Relaxed structures: P-421m AgYTe2(001) on I41/a ZrGeO4(001)

1 cell of AgYTe2(001) on 2 of ZrGeO4(001), with [100] along [110]; the film is strained by −3.4% and −3.4% in the plane and +4.2% along its normal. The learned potential PET-MAD placed the film on the substrate, for up to three pairs of terminations. DFT then relaxed up to 6 Å on each side of the interface, with the rest of the substrate held and the rest of the film rigid, and the same atoms of each slab alone.

The interface (10 Ag, 14 Ge, 56 O, 20 Te, 10 Y and 14 Zr atoms), relaxed in r2SCAN+rVV10:
124
Lattice="4.8685 4.8685 0 -4.8685 4.8685 0 0 0 56" pbc="T T F"
O 1.043 1.234 7.191
O -1.047 3.633 7.191
O 1.043 6.102 7.191
O -1.047 8.502 7.191
Ge 0 4.867 7.925
Ge 0 9.735 7.925
Zr 2.433 2.433 8.152
Zr 2.433 7.302 8.152
O -3.622 3.982 8.862
O 1.246 3.982 8.862
O -1.246 5.753 8.863
O 3.622 5.753 8.863
O 1.318 1.591 9.892
O -1.319 3.276 9.893
O 1.318 6.46 9.892
O -1.319 8.145 9.893
Ge 0 2.434 10.717
Zr -2.434 4.867 10.707
Zr 2.434 4.867 10.707
Ge 0 7.303 10.717
O -0.842 1.128 11.568
O 0.843 3.741 11.568
O -0.842 5.996 11.568
O 0.843 8.61 11.568
O -1.594 3.732 12.49
O 3.275 3.732 12.49
O -3.275 6.005 12.49
O 1.594 6.005 12.49
Zr 0 0 13.358
Ge -2.434 2.434 13.358
Ge 2.434 2.434 13.358
Zr 0 4.869 13.358
O -1.137 1.594 14.226
O 1.137 3.275 14.226
O -1.137 6.463 14.226
O 1.137 8.143 14.226
O -1.137 4.028 15.128
O 3.732 4.028 15.128
O -3.732 5.709 15.128
O 1.137 5.709 15.128
Zr 0 2.434 15.996
Ge -2.434 4.869 15.996
Ge 2.434 4.869 15.996
Zr 0 7.303 15.996
O -3.275 3.571 16.864
O 1.594 3.571 16.864
O -1.594 6.166 16.864
O 3.275 6.166 16.864
O 0.84 1.297 17.767
O -0.84 3.571 17.767
O 0.84 6.166 17.767
O -0.84 8.44 17.767
Ge 0 0 18.634
Zr -2.434 2.434 18.634
Zr 2.434 2.434 18.634
Ge 0 4.869 18.634
O -3.571 4.028 19.502
O 1.297 4.028 19.502
O -1.297 5.709 19.502
O 3.571 5.709 19.502
O 1.312 1.589 20.415
O -1.313 3.279 20.415
O 1.287 6.456 20.415
O -1.288 8.149 20.414
Ge -0.002 2.432 21.238
Zr -2.436 4.867 21.285
Zr 2.433 4.867 21.278
Ge -0.002 7.301 21.296
O -0.832 1.137 22.096
O 0.829 3.724 22.101
O -0.891 6.029 22.154
O 0.886 8.573 22.157
O 3.358 3.739 23.049
O -1.606 3.75 23.131
O -3.271 5.988 23.141
O 1.506 5.994 23.052
Zr -0.019 0.078 23.898
Zr 0.011 4.784 23.895
Ge -2.362 7.307 23.929
Ge 2.353 7.303 23.924
O -1.286 1.475 24.667
O 1.292 3.407 24.684
O -1.129 6.492 24.889
O 1.125 8.109 24.897
Y -0.009 7.276 26.826
Te 0.095 0.484 26.893
Te -0.229 4.324 26.877
Ag 2.358 4.837 27.966
Ag -2.499 4.84 28.397
Y -0.039 2.413 29.158
Te -1.924 7.377 29.433
Te 1.849 7.169 29.457
Te -0.031 0.463 31.537
Te -0.065 4.354 31.538
Y -0.05 7.277 31.981
Ag -2.483 4.843 32.926
Ag 2.387 4.842 32.925
Y -0.051 2.411 33.869
Te -1.985 7.274 34.33
Te 1.882 7.277 34.329
Te -0.047 0.476 36.346
Te -0.051 4.343 36.347
Y -0.05 7.277 36.807
Ag -2.483 4.843 37.753
Ag 2.387 4.842 37.751
Y -0.051 2.411 38.695
Te -1.985 7.274 39.156
Te 1.882 7.277 39.155
Te -0.047 0.476 41.173
Te -0.051 4.343 41.174
Y -0.05 7.277 41.633
Ag -2.483 4.843 42.579
Ag 2.387 4.842 42.578
Y -0.051 2.411 43.522
Te -1.985 7.274 43.983
Te 1.882 7.277 43.982
Te -0.052 0.372 45.859
Te -0.052 4.448 45.859
Y -0.05 7.278 46.611
Ag -2.483 4.845 47.413
Ag 2.381 4.844 47.408
Y -0.049 2.411 47.928
Te -2.119 7.281 48.863
Te 2.016 7.278 48.865

The strained slab of P-421m AgYTe2(001) alone (10 Ag, 20 Te and 10 Y atoms), relaxed in r2SCAN+rVV10:
40
Lattice="4.8685 4.8685 0 -4.8685 4.8685 0 0 0 35.84" pbc="T T F"
Te -0.079 0.325 6.769
Te -0.08 4.468 6.768
Y -0.08 7.265 7.716
Ag -2.513 4.829 8.256
Ag 2.355 4.832 8.255
Y -0.08 2.397 9.004
Te -2.112 7.265 9.788
Te 1.952 7.265 9.788
Te -0.079 0.474 11.666
Te -0.079 4.32 11.665
Y -0.081 7.266 12.152
Ag -2.514 4.832 13.097
Ag 2.356 4.83 13.096
Y -0.081 2.399 14.04
Te -2.016 7.262 14.501
Te 1.851 7.265 14.5
Te -0.078 0.464 16.517
Te -0.082 4.331 16.518
Y -0.081 7.266 16.978
Ag -2.514 4.832 17.924
Ag 2.356 4.83 17.922
Y -0.081 2.399 18.866
Te -2.016 7.262 19.327
Te 1.851 7.265 19.326
Te -0.078 0.464 21.343
Te -0.082 4.331 21.345
Y -0.081 7.266 21.804
Ag 2.356 4.83 22.749
Ag -2.514 4.832 22.75
Y -0.081 2.399 23.692
Te -2.016 7.262 24.154
Te 1.851 7.265 24.153
Te -0.082 0.361 26.03
Te -0.083 4.436 26.03
Y -0.081 7.267 26.782
Ag -2.514 4.833 27.584
Ag 2.35 4.833 27.579
Y -0.08 2.399 28.099
Te -2.15 7.269 29.034
Te 1.986 7.266 29.036
